Relaxed crystal structures

MoHg8P15 (Cm), relaxed in r2SCAN+rVV10:
{"group": "Cm", "cell": {"a": 11.225, "b": 6.605, "c": 13.857, "beta": 90.65}, "sites": [["Mo", "2a", 0, 0, 0], ["Hg", "2a", 0.2132, 0, 0.3201], ["Hg", "2a", 0.2148, 0, 0.8616], ["Hg", "2a", 0.7091, 0, 0.3313], ["Hg", "2a", 0.7263, 0, 0.8389], ["Hg", "4b", 0.4676, 0.2478, 0.3449], ["Hg", "4b", 0.4704, 0.2367, 0.8313], ["P", "2a", 0.0555, 0, 0.6348], ["P", "2a", 0.3834, 0, 0.5455], ["P", "2a", 0.4086, 0, 0.1292], ["P", "2a", 0.5533, 0, 0.6306], ["P", "2a", 0.5613, 0, 0.0287], ["P", "2a", 0.885, 0, 0.5501], ["P", "2a", 0.8889, 0, 0.1561], ["P", "4b", 0.1316, 0.2216, 0.096], ["P", "4b", 0.1373, 0.2487, 0.5454], ["P", "4b", 0.3042, 0.2478, 0.6372], ["P", "4b", 0.3254, 0.266, 0.0556]]}

ReHg7P16 (Amm2), relaxed in r2SCAN+rVV10:
{"group": "Amm2", "cell": {"a": 13.59, "b": 6.494, "c": 11.372}, "sites": [["Re", "2a", 0, 0, 0], ["Hg", "2a", 0, 0, 0.4254], ["Hg", "2b", 0.5, 0, 0.3483], ["Hg", "2b", 0.5, 0, 0.8487], ["Hg", "4d", 0, 0.2264, 0.6871], ["Hg", "4e", 0.5, 0.2471, 0.098], ["P", "4c", 0.1701, 0, 0.0088], ["P", "4c", 0.1987, 0, 0.5164], ["P", "4c", 0.2758, 0, 0.1713], ["P", "4c", 0.2885, 0, 0.6834], ["P", "8f", 0.1977, 0.2491, 0.2652], ["P", "8f", 0.2789, 0.2406, 0.9347]]}

MoHg7P13 (P-3), relaxed in r2SCAN+rVV10:
{"group": "P-3", "cell": {"a": 8.719, "c": 13.898}, "sites": [["Mo", "2d", "1/3", "2/3", 0.0833], ["P", "6g", 0.622, 0.5193, 0.0347], ["P", "6g", 0.1946, 0.2347, 0.043], ["Hg", "2c", 0, 0, 0.2507], ["Hg", "6g", 0.2794, 0.8611, 0.2435], ["Hg", "6g", 0.7197, 0.1506, 0.245], ["P", "2d", "1/3", "2/3", 0.4606], ["P", "6g", 0.6175, 0.5251, 0.4543], ["P", "6g", 0.1902, 0.2401, 0.4566]]}

MoHg7SbP12 (P-3), relaxed in r2SCAN+rVV10:
{"group": "P-3", "cell": {"a": 8.861, "c": 13.947}, "sites": [["Mo", "2d", "1/3", "2/3", 0.0785], ["P", "6g", 0.6232, 0.5212, 0.0337], ["P", "6g", 0.1952, 0.2338, 0.0425], ["Hg", "2c", 0, 0, 0.2508], ["Hg", "6g", 0.2808, 0.8705, 0.2329], ["Hg", "6g", 0.7154, 0.1489, 0.2444], ["Sb", "2d", "1/3", "2/3", 0.4298], ["P", "6g", 0.6202, 0.5352, 0.4574], ["P", "6g", 0.1968, 0.2297, 0.4573]]}

MoHg7P12N (P63), relaxed in r2SCAN+rVV10:
{"group": "P6_3", "cell": {"a": 8.551, "c": 13.821}, "sites": [["Mo", "2b", "1/3", "2/3", 0.0829], ["N", "2b", "2/3", "1/3", 0.9886], ["P", "6c", 0.6281, 0.5036, 0.0429], ["P", "6c", 0.1842, 0.2444, 0.0412], ["P", "6c", 0.3938, 0.4852, 0.9643], ["P", "6c", 0.8116, 0.7514, 0.9539], ["Hg", "2a", 0, 0, 0.248], ["Hg", "6c", 0.3019, 0.8724, 0.246], ["Hg", "6c", 0.7225, 0.1472, 0.2545]]}

MoHg7P13 (P-3), relaxed in r2SCAN:
{"group": "P-3", "cell": {"a": 8.745, "c": 14.612}, "sites": [["Mo", "2d", "1/3", "2/3", 0.0776], ["P", "6g", 0.6217, 0.5207, 0.0338], ["P", "6g", 0.1949, 0.2343, 0.0407], ["Hg", "2c", 0, 0, 0.2511], ["Hg", "6g", 0.2774, 0.8617, 0.232], ["Hg", "6g", 0.7185, 0.1495, 0.2446], ["P", "2d", "1/3", "2/3", 0.4605], ["P", "6g", 0.6182, 0.5244, 0.4575], ["P", "6g", 0.1901, 0.2392, 0.4586]]}

CsNbHg6P13 (P-3), relaxed in r2SCAN+rVV10:
{"group": "P-3", "cell": {"a": 8.804, "c": 14.816}, "sites": [["Nb", "2d", "1/3", "2/3", -0.0078], ["P", "6g", 0.5736, 0.5914, 0.0549], ["P", "6g", 0.2218, 0.2171, 0.0354], ["Cs", "2c", 0, 0, 0.2422], ["Hg", "6g", 0.3062, 0.8539, 0.2607], ["Hg", "6g", 0.6917, 0.1444, 0.2441], ["P", "2d", "1/3", "2/3", 0.4571], ["P", "6g", 0.6205, 0.5246, 0.4603], ["P", "6g", 0.1906, 0.2368, 0.4587]]}

MoHg7P13 (P-3), relaxed in r2SCAN+rVV10:
{"group": "P-3", "cell": {"a": 8.701, "c": 14.266}, "sites": [["Mo", "2d", "1/3", "2/3", 0.9278], ["P", "6g", 0.5233, 0.6212, 0.0379], ["P", "6g", 0.2346, 0.1966, 0.0411], ["Hg", "2c", 0, 0, 0.254], ["Hg", "6g", 0.2087, 0.7799, 0.2453], ["Hg", "6g", 0.7928, 0.2082, 0.237], ["P", "2d", "1/3", "2/3", 0.4618], ["P", "6g", 0.617, 0.5244, 0.4547], ["P", "6g", 0.1937, 0.2392, 0.4581]]}

MoHg6P13Te (P-3), relaxed in r2SCAN+rVV10:
{"group": "P-3", "cell": {"a": 8.827, "c": 13.245}, "sites": [["Mo", "2d", "1/3", "2/3", 0.0864], ["P", "6g", 0.6221, 0.5185, 0.0344], ["P", "6g", 0.1978, 0.2348, 0.0433], ["Te", "2c", 0, 0, 0.2695], ["Hg", "6g", 0.2674, 0.8556, 0.2425], ["Hg", "6g", 0.7, 0.143, 0.2429], ["P", "2d", "1/3", "2/3", 0.4671], ["P", "6g", 0.6132, 0.5237, 0.4487], ["P", "6g", 0.1904, 0.239, 0.4563]]}
